Relaxed surfaces of Nd3Cu4Ge4 (Immm)

Miller indices refer to the conventional cell with roughly a = 4.3 Å, b = 6.7 Å, c = 14.2 Å. A slab's termination, or an adsorbate's site, needn't be the most stable one. Unless it was free, the lattice is the bulk crystal's, which may come from another functional.

A (121) slab (12 Cu, 12 Ge and 9 Nd atoms), relaxed in RPBE with the first 11 atoms held:
33
Lattice="8.2997 0 0 -3.1851 9.8444 0 0 0 22.3751" pbc="T T F"
Cu 6.259 2.119 10.407
Ge 6.716 4.7 10.615
Nd 2.03 9.074 10.836
Ge 2.603 5.944 10.86
Cu 0.152 6.617 11.091
Nd 1.15 3.28 11.188
Cu -1.038 9.788 11.284
Ge 7.997 0.616 11.515
Nd 5.385 7.331 11.539
Ge 3.883 1.86 11.76
Cu 4.341 4.441 11.968
Cu 1.883 8.862 8.025
Ge 5.525 1.398 8.096
Ge 1.522 2.789 8.157
Nd 0.765 5.746 8.3
Nd -0.005 0.046 8.488
Cu -0.879 3.096 8.51
Ge 3.577 7.106 8.677
Cu 6.063 6.651 8.772
Nd 4.214 4.017 8.88
Cu 3.125 1.086 9.095
Ge -0.493 8.389 9.149
Ge -0.393 8.016 13.226
Cu -0.825 5.474 13.281
Nd 6.385 2.543 13.496
Cu 1.352 9.754 13.603
Ge 3.838 9.299 13.698
Cu 3.178 3.464 13.865
Nd 2.305 6.514 13.887
Nd 1.535 0.814 14.075
Ge 0.778 3.771 14.218
Ge 5.075 5.162 14.279
Cu 5.532 7.543 14.35

A (121) slab with H added as an adsorbate (12 Cu, 12 Ge, 1 H and 9 Nd atoms), relaxed in RPBE with the first 17 atoms held:
34
Lattice="8.2997 0 0 -3.1851 9.8444 0 0 0 22.3751" pbc="T T F"
Ge 5.525 1.398 6.846
Cu 1.883 8.862 6.775
Ge 1.522 2.789 6.907
Nd 0.765 5.746 7.05
Nd -0.005 0.046 7.238
Cu -0.879 3.096 7.26
Ge 3.577 7.106 7.427
Cu 6.063 6.651 7.522
Nd 4.214 4.017 7.63
Cu 3.125 1.086 7.845
Ge -0.493 8.389 7.899
Cu 6.259 2.119 9.157
Ge 6.716 4.7 9.365
Ge 2.603 5.944 9.61
Nd 2.03 9.074 9.586
Cu 0.152 6.617 9.841
Nd 1.15 3.28 9.938
Cu -1.036 9.833 9.976
Nd 5.355 7.351 10.228
Ge 7.981 0.585 10.296
Ge 3.892 1.904 10.263
Cu 4.323 4.388 10.613
Ge -0.391 8.034 11.945
Cu -0.818 5.467 12.026
Nd 6.333 2.517 12.242
Ge 3.768 9.285 12.432
Cu 4.451 0.023 12.459
Nd 2.304 6.486 12.606
Cu 3.271 3.329 12.668
Nd 1.5 0.8 12.837
Ge 0.805 3.755 12.929
Ge 5.07 5.171 12.905
Cu 5.524 7.555 13.035
H 3.897 1.624 13.159

A (121) slab with H added as an adsorbate (12 Cu, 12 Ge, 1 H and 9 Nd atoms), relaxed in RPBE with the first 17 atoms held:
34
Lattice="8.2997 0 0 -3.1851 9.8444 0 0 0 22.3751" pbc="T T F"
Ge 5.525 1.398 6.846
Cu 1.883 8.862 6.775
Ge 1.522 2.789 6.907
Nd 0.765 5.746 7.05
Nd -0.005 0.046 7.238
Cu -0.879 3.096 7.26
Ge 3.577 7.106 7.427
Cu 6.063 6.651 7.522
Nd 4.214 4.017 7.63
Cu 3.125 1.086 7.845
Ge -0.493 8.389 7.899
Cu 6.259 2.119 9.157
Ge 6.716 4.7 9.365
Ge 2.603 5.944 9.61
Nd 2.03 9.074 9.586
Cu 0.152 6.617 9.841
Nd 1.15 3.28 9.938
Cu -1.054 9.832 9.951
Nd 5.358 7.358 10.219
Ge 7.974 0.597 10.309
Ge 3.889 1.914 10.274
Cu 4.396 4.405 10.578
Ge -0.37 8.023 11.904
Cu -0.846 5.444 11.994
Nd 6.272 2.445 12.297
Ge 3.853 9.245 12.444
Cu 3.158 3.545 12.553
Nd 2.291 6.519 12.606
Cu 1.366 9.682 12.609
Nd 1.617 0.815 12.806
Ge 0.738 3.742 12.942
Ge 5.072 5.165 12.92
Cu 5.602 7.528 13.022
H 4.062 1.273 13.298

A (121) slab (12 Cu, 12 Ge and 9 Nd atoms), relaxed in RPBE with the first 17 atoms held:
33
Lattice="8.2997 0 0 -3.1851 9.8444 0 0 0 22.3751" pbc="T T F"
Ge 5.525 1.398 6.846
Cu 1.883 8.862 6.775
Ge 1.522 2.789 6.907
Nd 0.765 5.746 7.05
Nd -0.005 0.046 7.238
Cu -0.879 3.096 7.26
Ge 3.577 7.106 7.427
Cu 6.063 6.651 7.522
Nd 4.214 4.017 7.63
Cu 3.125 1.086 7.845
Ge -0.493 8.389 7.899
Cu 6.259 2.119 9.157
Ge 6.716 4.7 9.365
Ge 2.603 5.944 9.61
Nd 2.03 9.074 9.586
Cu 0.152 6.617 9.841
Nd 1.15 3.28 9.938
Cu -1.057 9.843 9.941
Nd 5.355 7.36 10.231
Ge 7.975 0.593 10.31
Ge 3.844 1.84 10.641
Cu 4.439 4.43 10.566
Ge -0.39 8.032 11.937
Cu -0.843 5.497 12.026
Nd 6.397 2.548 12.257
Cu 1.366 9.749 12.363
Cu 3.186 3.523 12.516
Ge 3.845 9.294 12.486
Nd 2.297 6.537 12.631
Nd 1.557 0.829 12.809
Ge 0.781 3.799 12.958
Ge 5.06 5.169 12.961
Cu 5.572 7.54 13.05
